Relaxed structures: Fm-3m SrO(100) on Fd-3m La2Sn2O7(100)

4 cells of SrO(100) on 1 of La2Sn2O7(100), with [01-1] along [011]; the film is strained by +4.0% and +4.0% in the plane and −1.8% along its normal. The learned potential PET-MAD placed the film on the substrate, for up to three pairs of terminations. DFT then relaxed up to 6 Å on each side of the interface, with the rest of the substrate held and the rest of the film rigid, and the same atoms of each slab alone.

The interface (14 La, 77 O, 14 Sn and 28 Sr atoms), relaxed in r2SCAN+rVV10:
133
Lattice="7.5693 0 0 0 7.5693 0 0 0 50.4" pbc="T T F"
O 2.371 5.312 6.802
La 0.355 5.143 8.017
Sn 3.703 5.51 8.186
O 5.357 4.564 8.769
O 4.165 7.289 8.873
O 0.045 7.038 9.046
O 2.5 2.347 9.382
O 2.227 5.332 9.509
O 0.009 3.722 9.875
La 2.046 0.318 10.175
La 5.886 7.566 10.505
Sn 1.935 3.702 10.712
Sn 5.741 3.844 10.683
O 3.889 3.81 11.505
O 3.84 0.027 11.794
O 6.057 2.164 11.763
O 6.036 5.465 11.808
O 1.599 2.163 11.995
O 1.573 5.165 12.077
O 0.005 0 12.408
La 3.775 1.84 13.244
La 3.709 5.725 13.193
Sn 0.015 1.865 13.263
Sn 0.011 5.699 13.258
O 0 3.785 14.098
O 1.554 1.554 14.576
O 6.015 1.554 14.576
O 3.785 3.785 14.576
O 1.554 6.015 14.576
O 6.015 6.015 14.576
O 3.785 0 15.054
Sn 1.892 0 15.914
Sn 5.677 0 15.914
La 1.892 3.785 15.914
La 5.677 3.785 15.914
O 0 0 16.774
O 2.23 1.554 17.252
O 5.339 1.554 17.252
O 0 3.785 17.252
O 2.23 6.015 17.252
O 5.339 6.015 17.252
O 3.785 3.785 17.73
La 0 1.892 18.59
Sn 3.785 1.892 18.59
La 0 5.677 18.59
Sn 3.785 5.677 18.59
O 3.785 0 19.45
O 0 0 19.928
O 2.23 2.23 19.928
O 5.339 2.23 19.928
O 2.23 5.339 19.928
O 5.339 5.339 19.928
O 0 3.785 20.406
La 1.951 0.019 21.236
Sn 1.915 3.752 21.246
Sn 5.656 3.777 21.245
La 5.633 0.099 21.328
O 3.787 3.774 22.086
O 6.207 2.222 22.409
O 1.638 2.175 22.571
O 1.633 5.332 22.656
O 5.878 5.33 22.723
O 3.742 7.516 22.743
O 0.04 7.487 22.943
Sn 0.046 1.827 23.83
Sn 7.556 5.646 23.765
La 3.722 5.458 23.943
La 3.4 1.667 24.387
O 0.13 3.789 24.499
O 5.908 1.374 24.876
O 1.319 1.303 25.305
O 3.966 3.697 25.433
O 7.138 6.098 25.713
O 4.178 6.913 25.864
La 6.078 3.694 26.241
Sn 5.968 0.036 26.416
O 6.045 1.76 27.412
Sr 0.643 1.801 28.438
Sr 3.943 5.659 28.382
O 6.055 6.992 28.368
Sr 3.93 1.89 28.548
O 6.012 4.123 28.495
Sr 0.502 5.624 28.488
O 2.218 3.72 28.633
O 2.257 7.544 28.685
O 0.333 1.828 30.945
Sr 6.039 3.759 30.932
Sr 6.036 7.486 30.927
O 4.179 1.846 30.962
O 0.373 5.64 30.997
O 4.112 5.646 30.992
Sr 2.244 3.773 31.051
Sr 2.253 7.5 31.067
Sr 0.358 1.846 33.518
Sr 4.143 1.846 33.518
O 2.251 3.739 33.518
O 6.035 3.739 33.518
Sr 0.358 5.631 33.518
Sr 4.143 5.631 33.518
O 2.251 7.523 33.518
O 6.035 7.523 33.518
O 0.358 1.846 36.047
O 4.143 1.846 36.047
Sr 2.251 3.739 36.047
Sr 6.035 3.739 36.047
O 0.358 5.631 36.047
O 4.143 5.631 36.047
Sr 2.251 7.523 36.047
Sr 6.035 7.523 36.047
Sr 0.358 1.846 38.576
Sr 4.143 1.846 38.576
O 2.251 3.739 38.576
O 6.035 3.739 38.576
Sr 0.358 5.631 38.576
Sr 4.143 5.631 38.576
O 2.251 7.523 38.576
O 6.035 7.523 38.576
O 0.353 1.845 41.116
O 4.137 1.845 41.116
Sr 2.253 3.742 41.109
Sr 6.038 3.742 41.109
O 0.353 5.63 41.116
O 4.137 5.63 41.116
Sr 2.253 7.527 41.109
Sr 6.038 7.527 41.109
O 2.248 3.73 43.547
O 6.032 3.73 43.547
O 2.248 7.515 43.547
O 6.032 7.515 43.547
Sr 0.356 1.847 43.599
Sr 4.141 1.847 43.599
Sr 0.356 5.632 43.599
Sr 4.141 5.632 43.599

The strained slab of Fm-3m SrO(100) alone (28 O and 28 Sr atoms), relaxed in r2SCAN+rVV10:
56
Lattice="7.5693 0 0 0 7.5693 0 0 0 28.8" pbc="T T F"
Sr 0.372 1.848 6.859
Sr 4.155 1.85 6.859
O 2.264 3.732 6.906
O 6.047 3.733 6.906
Sr 0.373 5.633 6.858
Sr 4.158 5.633 6.858
O 2.263 7.518 6.906
O 6.049 7.516 6.906
O 0.372 1.846 9.322
O 4.156 1.846 9.322
Sr 2.263 3.74 9.348
Sr 6.048 3.74 9.347
O 0.372 5.63 9.323
O 4.157 5.631 9.323
Sr 2.266 7.524 9.347
Sr 6.049 7.523 9.347
Sr 0.373 1.847 11.872
Sr 4.158 1.847 11.872
O 2.265 3.739 11.872
O 6.05 3.739 11.872
Sr 0.373 5.631 11.872
Sr 4.158 5.631 11.872
O 2.265 7.524 11.872
O 6.05 7.524 11.872
O 0.373 1.847 14.401
O 4.158 1.847 14.401
Sr 2.265 3.739 14.401
Sr 6.05 3.739 14.401
O 0.373 5.631 14.401
O 4.158 5.631 14.401
Sr 2.265 7.524 14.401
Sr 6.05 7.524 14.401
Sr 0.373 1.847 16.93
Sr 4.158 1.847 16.93
O 2.265 3.739 16.93
O 6.05 3.739 16.93
Sr 0.373 5.631 16.93
Sr 4.158 5.631 16.93
O 2.265 7.524 16.93
O 6.05 7.524 16.93
O 0.367 1.845 19.47
O 4.152 1.845 19.47
Sr 2.268 3.742 19.464
Sr 6.052 3.742 19.464
O 0.367 5.63 19.47
O 4.152 5.63 19.47
Sr 2.268 7.527 19.464
Sr 6.052 7.527 19.464
O 2.262 3.731 21.902
O 6.047 3.731 21.902
O 2.262 7.515 21.902
O 6.047 7.515 21.902
Sr 0.371 1.847 21.953
Sr 4.156 1.847 21.953
Sr 0.371 5.632 21.953
Sr 4.156 5.632 21.953

The interface (14 La, 77 O, 14 Sn and 28 Sr atoms), relaxed in r2SCAN+rVV10:
133
Lattice="7.5693 0 0 0 7.5693 0 0 0 50.4" pbc="T T F"
Sn 3.788 1.858 7.547
La 7.564 5.153 7.576
O 3.788 7.557 8.107
O 7.568 7.235 8.337
O 2.194 2.33 8.586
O 5.38 2.328 8.59
O 1.998 5.298 8.63
O 5.567 5.295 8.631
O 0 3.703 9.375
La 1.86 7.494 9.673
La 5.706 7.495 9.678
Sn 1.9 3.805 10.017
Sn 5.671 3.805 10.02
O 3.785 3.799 10.822
O 3.782 7.556 11.141
O 1.6 2.229 11.311
O 5.968 2.231 11.312
O 1.589 5.351 11.341
O 5.979 5.352 11.339
O 7.565 0.002 11.7
La 3.782 1.855 12.537
Sn -0.001 1.875 12.572
Sn 0 5.702 12.595
La 3.783 5.716 12.561
O 0 3.785 13.458
O 1.554 1.554 13.936
O 6.015 1.554 13.936
O 3.785 3.785 13.936
O 1.554 6.015 13.936
O 6.015 6.015 13.936
O 3.785 0 14.414
Sn 1.892 0 15.274
Sn 5.677 0 15.274
La 1.892 3.785 15.274
La 5.677 3.785 15.274
O 0 0 16.134
O 2.23 1.554 16.612
O 5.339 1.554 16.612
O 0 3.785 16.612
O 2.23 6.015 16.612
O 5.339 6.015 16.612
O 3.785 3.785 17.09
La 0 1.892 17.95
Sn 3.785 1.892 17.95
La 0 5.677 17.95
Sn 3.785 5.677 17.95
O 3.785 0 18.81
O 0 0 19.288
O 2.23 2.23 19.288
O 5.339 2.23 19.288
O 2.23 5.339 19.288
O 5.339 5.339 19.288
O 0 3.785 19.766
Sn 1.901 3.787 20.647
Sn 5.657 3.784 20.597
La 1.945 7.568 20.628
La 5.623 7.567 20.593
O 3.788 3.778 21.537
O 1.622 2.156 21.936
O 5.975 2.178 21.864
O 5.954 5.397 21.868
O 1.6 5.419 21.964
O 3.803 7.542 22.105
O 0.054 0.007 22.427
Sn 7.556 1.892 23.144
Sn 7.499 5.718 23.171
La 3.907 1.908 23.435
La 3.838 5.569 23.406
O 0.104 3.808 23.594
O 6.05 1.716 24.534
O 5.922 5.805 24.543
O 1.308 1.78 24.832
O 4.037 3.723 25.041
O 1.074 5.888 24.974
O 3.611 7.511 25.147
La 6.34 3.779 25.482
Sn 1.709 0.042 25.56
Sr 4.271 6.188 27.23
Sr 3.479 2.546 27.252
O 1.82 0.17 27.561
O 5.673 3.997 27.77
Sr 7.454 1.921 27.902
O 1.562 3.733 27.863
Sr 0.148 5.743 27.865
O 6.013 7.53 27.917
Sr 1.981 0.165 30.245
O 3.771 2.083 30.207
Sr 5.602 3.967 30.235
O 3.797 5.888 30.215
Sr 5.642 0.164 30.267
O 7.563 1.995 30.275
Sr 1.938 3.947 30.251
O 0.1 5.827 30.271
O 1.907 0.164 32.765
O 5.692 0.164 32.765
Sr 0.015 2.056 32.765
Sr 3.8 2.056 32.765
O 1.907 3.949 32.765
O 5.692 3.949 32.765
Sr 0.015 5.841 32.765
Sr 3.8 5.841 32.765
Sr 1.907 0.164 35.294
Sr 5.692 0.164 35.294
O 0.015 2.056 35.294
O 3.8 2.056 35.294
Sr 1.907 3.949 35.294
Sr 5.692 3.949 35.294
O 0.015 5.841 35.294
O 3.8 5.841 35.294
O 1.907 0.164 37.823
O 5.692 0.164 37.823
Sr 0.015 2.056 37.823
Sr 3.8 2.056 37.823
O 1.907 3.949 37.823
O 5.692 3.949 37.823
Sr 0.015 5.841 37.823
Sr 3.8 5.841 37.823
Sr 1.91 0.168 40.356
Sr 5.694 0.168 40.356
O 0.009 2.055 40.363
O 3.794 2.055 40.363
Sr 1.91 3.952 40.356
Sr 5.694 3.952 40.356
O 0.009 5.84 40.363
O 3.794 5.84 40.363
O 1.904 0.156 42.794
O 5.689 0.156 42.794
Sr 0.013 2.057 42.846
Sr 3.798 2.057 42.846
O 1.904 3.94 42.794
O 5.689 3.94 42.794
Sr 0.013 5.842 42.846
Sr 3.798 5.842 42.846

The slab of Fd-3m La2Sn2O7(100) alone (14 La, 49 O and 14 Sn atoms), relaxed in r2SCAN+rVV10:
77
Lattice="7.5693 0 0 0 7.5693 0 0 0 32" pbc="T T F"
Sn 3.788 1.858 6.958
La 7.564 5.153 6.987
O 3.788 7.557 7.518
O 7.568 7.235 7.748
O 2.194 2.33 7.997
O 5.38 2.328 8.001
O 1.998 5.298 8.041
O 5.567 5.295 8.042
O 0 3.703 8.786
La 1.86 7.494 9.084
La 5.706 7.495 9.089
Sn 1.9 3.805 9.428
Sn 5.671 3.805 9.431
O 3.785 3.799 10.233
O 3.782 7.556 10.552
O 1.6 2.229 10.722
O 5.968 2.231 10.723
O 1.589 5.351 10.752
O 5.979 5.352 10.75
O 7.565 0.002 11.111
La 3.782 1.855 11.948
Sn -0.001 1.875 11.983
Sn 0 5.702 12.005
La 3.783 5.716 11.972
O 0 3.785 12.869
O 1.554 1.554 13.347
O 6.015 1.554 13.347
O 3.785 3.785 13.347
O 1.554 6.015 13.347
O 6.015 6.015 13.347
O 3.785 0 13.825
Sn 1.892 0 14.685
Sn 5.677 0 14.685
La 1.892 3.785 14.685
La 5.677 3.785 14.685
O 0 0 15.545
O 2.23 1.554 16.023
O 5.339 1.554 16.023
O 0 3.785 16.023
O 2.23 6.015 16.023
O 5.339 6.015 16.023
O 3.785 3.785 16.501
La 0 1.892 17.361
Sn 3.785 1.892 17.361
La 0 5.677 17.361
Sn 3.785 5.677 17.361
O 3.785 0 18.221
O 0 0 18.699
O 2.23 2.23 18.699
O 5.339 2.23 18.699
O 2.23 5.339 18.699
O 5.339 5.339 18.699
O 0 3.785 19.177
La 5.554 0 19.917
Sn 5.682 3.784 20.015
La 1.932 0.001 20.081
Sn 1.911 3.785 20.058
O 3.824 3.784 20.915
O 6.061 2.099 21.242
O 6.061 5.471 21.24
O 3.807 0.001 21.387
O 1.551 2.209 21.388
O 1.551 5.361 21.389
O 0.568 0 22.485
Sn 7.513 1.941 22.653
Sn 7.511 5.63 22.652
La 3.895 1.935 22.872
La 3.893 5.632 22.868
O 7.487 3.786 23.222
O 5.966 1.749 23.972
O 5.962 5.823 23.968
O 4.117 3.785 24.247
O 3.401 7.567 24.213
Sn 1.492 0 24.494
O 1.124 1.874 24.496
O 1.114 5.698 24.502
La 6.15 3.787 25.076

The interface (14 La, 77 O, 14 Sn and 28 Sr atoms), relaxed in r2SCAN+rVV10:
133
Lattice="7.5693 0 0 0 7.5693 0 0 0 51.2" pbc="T T F"
O 2.099 5.888 6.646
O 5.457 5.877 6.637
La 7.564 5.438 7.484
Sn 3.781 5.92 7.655
O 3.782 0.034 8.837
O 7.566 7.157 8.99
O 2.341 5.162 9.126
O 5.231 5.166 9.126
O 0 3.719 9.578
La 1.871 7.433 10.21
La 5.694 7.432 10.211
Sn 1.823 3.87 10.517
Sn 5.745 3.87 10.515
O 3.784 3.662 11.245
O 1.549 2.185 11.606
O 6.021 2.187 11.607
O 3.783 7.54 11.716
O 1.559 5.381 11.801
O 6.011 5.38 11.8
O 7.566 0.009 12.232
Sn 0 1.873 13.039
La 3.784 1.853 13.014
Sn 0 5.726 13.106
La 3.785 5.713 13.073
O 0 3.785 13.915
O 1.554 1.554 14.393
O 6.015 1.554 14.393
O 3.785 3.785 14.393
O 1.554 6.015 14.393
O 6.015 6.015 14.393
O 3.785 0 14.871
Sn 1.892 0 15.731
Sn 5.677 0 15.731
La 1.892 3.785 15.731
La 5.677 3.785 15.731
O 0 0 16.591
O 2.23 1.554 17.069
O 5.339 1.554 17.069
O 0 3.785 17.069
O 2.23 6.015 17.069
O 5.339 6.015 17.069
O 3.785 3.785 17.547
La 0 1.892 18.407
Sn 3.785 1.892 18.407
La 0 5.677 18.407
Sn 3.785 5.677 18.407
O 3.785 0 19.267
O 0 0 19.745
O 2.23 2.23 19.745
O 5.339 2.23 19.745
O 2.23 5.339 19.745
O 5.339 5.339 19.745
O 0 3.785 20.224
Sn 5.633 3.785 21.041
La 1.918 0 21.112
La 5.635 0 21.051
Sn 1.9 3.785 21.091
O 3.767 3.785 21.879
O 5.963 2.232 22.38
O 5.962 5.336 22.381
O 3.806 7.568 22.351
O 1.581 2.23 22.523
O 1.581 5.339 22.524
O 0.089 -0.001 22.903
Sn 7.477 1.95 23.658
Sn 7.477 5.619 23.659
La 3.847 1.934 23.852
La 3.846 5.635 23.854
O 0.06 3.784 24.531
O 4.101 3.784 25.037
O 3.682 0 25.088
O 6.329 1.454 25.187
O 6.332 6.115 25.19
Sn 5.269 7.568 26.359
La 5.778 3.784 26.672
O 4.782 1.702 27.201
O 4.776 5.864 27.197
O 5.934 3.784 29.082
Sr 3.705 1.848 29.318
Sr 3.708 5.718 29.318
Sr 0.068 1.823 29.384
O 1.973 3.783 29.431
Sr 0.071 5.742 29.385
O 1.939 7.568 29.473
O 5.939 7.566 29.464
O 0.047 1.914 31.845
Sr 5.722 3.783 31.819
O 0.048 5.652 31.845
O 3.863 1.904 31.852
Sr 1.944 3.783 31.859
O 3.863 5.661 31.853
Sr 1.938 7.567 31.895
Sr 5.705 7.567 31.854
Sr 0.053 1.89 34.38
Sr 3.838 1.89 34.38
O 1.946 3.783 34.38
O 5.73 3.783 34.38
Sr 0.053 5.675 34.38
Sr 3.838 5.675 34.38
O 1.946 7.567 34.38
O 5.73 7.567 34.38
O 0.053 1.89 36.908
O 3.838 1.89 36.908
Sr 1.946 3.783 36.908
Sr 5.73 3.783 36.908
O 0.053 5.675 36.908
O 3.838 5.675 36.908
Sr 1.946 7.567 36.908
Sr 5.73 7.567 36.908
Sr 0.053 1.89 39.437
Sr 3.838 1.89 39.437
O 1.946 3.783 39.437
O 5.73 3.783 39.437
Sr 0.053 5.675 39.437
Sr 3.838 5.675 39.437
O 1.946 7.567 39.437
O 5.73 7.567 39.437
Sr 1.948 0.002 41.971
Sr 5.733 0.002 41.971
O 0.048 1.889 41.978
O 3.832 1.889 41.978
Sr 1.948 3.786 41.971
Sr 5.733 3.786 41.971
O 0.048 5.674 41.978
O 3.832 5.674 41.978
O 1.943 3.775 44.409
O 5.727 3.775 44.409
O 1.943 7.559 44.409
O 5.727 7.559 44.409
Sr 0.051 1.891 44.46
Sr 3.836 1.891 44.46
Sr 0.051 5.676 44.46
Sr 3.836 5.676 44.46
